Relaxed structures: La2Pt2In

In La2Pt2In, a fraction x of the In atoms was replaced by Mg. Every composition used one cell of 10 atoms with 2 of these sites, and the atoms and the lattice relaxed.

La2Pt2In (P4/mbm), relaxed in LDA (our DFT code):
{"group": "P4/mbm", "cell": {"a": 7.77, "c": 3.853}, "sites": [["In", "2b", 0, 0, 0.5], ["La", "4g", 0.1722, 0.6722, 0], ["Pt", "4h", 0.1315, 0.3685, 0.5]]}

La4Pt4MgIn (P4/m), relaxed in PBEsol (VASP):
{"group": "P4/m", "cell": {"a": 7.806, "c": 3.926}, "sites": [["In", "1d", 0.5, 0.5, 0.5], ["La", "4j", 0.1759, 0.6628, 0], ["Mg", "1b", 0, 0, 0.5], ["Pt", "4k", 0.1262, 0.3599, 0.5]]}

La4Pt4MgIn (P4/m), relaxed in LDA (our DFT code):
{"group": "P4/m", "cell": {"a": 7.723, "c": 3.908}, "sites": [["In", "1d", 0.5, 0.5, 0.5], ["La", "4j", 0.1758, 0.6629, 0], ["Mg", "1b", 0, 0, 0.5], ["Pt", "4k", 0.1265, 0.3595, 0.5]]}

La2Pt2Mg (P4/mbm), relaxed in PBEsol (VASP):
{"group": "P4/mbm", "cell": {"a": 7.726, "c": 3.998}, "sites": [["La", "4g", 0.1671, 0.6671, 0], ["Mg", "2b", 0, 0, 0.5], ["Pt", "4h", 0.1357, 0.3643, 0.5]]}

La2Pt2Mg (P4/mbm), relaxed in LDA (our DFT code):
{"group": "P4/mbm", "cell": {"a": 7.638, "c": 3.981}, "sites": [["La", "4g", 0.167, 0.667, 0], ["Mg", "2b", 0, 0, 0.5], ["Pt", "4h", 0.1363, 0.3637, 0.5]]}
